Relaxed surfaces of PtMo3C6Ta4 (P-6m2)

Miller indices refer to the conventional cell with roughly a = 3.1 Å, c = 19.6 Å. A slab's termination, or an adsorbate's site, needn't be the most stable one. Unless it was free, the lattice is the bulk crystal's, which may come from another functional.

A (0001) slab with Mo beyond the crystal's formula (6 C, 4 Mo, 1 Pt and 4 Ta atoms), relaxed in r2SCAN:
15
Lattice="3.0904 0 0 -1.5452 2.6763 0 0 0 34.6167" pbc="T T F"
Mo 0 0 7.68
C 0 1.784 8.724
Ta 1.545 0.892 10.031
C 0 0 11.368
Ta 0 1.784 12.733
C 1.545 0.892 14.013
Mo 0 0 15.092
Pt 0 1.784 17.308
Mo 0 0 19.525
C 1.545 0.892 20.603
Ta 0 1.784 21.884
C 0 0 23.249
Ta 1.545 0.892 24.586
C 0 1.784 25.892
Mo 0 0 26.937

A (0001) slab with Pt beyond the crystal's formula (6 C, 3 Mo, 2 Pt and 4 Ta atoms), relaxed in r2SCAN:
15
Lattice="3.0904 0 0 -1.5452 2.6763 0 0 0 34.6167" pbc="T T F"
Pt 0 1.784 7.569
Mo 0 0 9.655
C 1.545 0.892 10.744
Ta 0 1.784 12.055
C 0 0 13.391
Ta 1.545 0.892 14.689
C 0 1.784 16.006
Mo 0 0 17.308
C 0 1.784 18.611
Ta 1.545 0.892 19.928
C 0 0 21.226
Ta 0 1.784 22.561
C 1.545 0.892 23.872
Mo 0 0 24.962
Pt 0 1.784 27.048

A (0001) slab (12 C, 6 Mo, 2 Pt and 8 Ta atoms), relaxed in r2SCAN:
28
Lattice="3.0904 0 0 0 5.3527 0 0 0 34.6167" pbc="T T F"
Pt 1.545 4.391 7.624
Mo 1.545 2.786 9.674
Mo 0 5.282 9.66
C 1.545 0.919 10.677
C 0 3.552 10.769
Ta 0 1.77 12.046
Ta 1.545 4.472 12.072
C 0 0 13.385
C 1.545 2.679 13.386
Ta 1.545 0.895 14.687
Ta 0 3.571 14.691
C 0 1.789 16.003
C 1.545 4.466 16.005
Mo 0 0.006 17.306
Mo 1.545 2.682 17.31
C 0 1.79 18.611
C 1.545 4.466 18.614
Ta 1.545 0.894 19.926
Ta 0 3.572 19.93
C 0 0.002 21.231
C 1.545 2.676 21.232
Ta 0 1.795 22.545
Ta 1.545 4.446 22.571
C 1.545 0.876 23.848
C 0 3.595 23.94
Mo 0 0.109 24.943
Mo 1.545 2.605 24.957
Pt 0 1.715 26.993
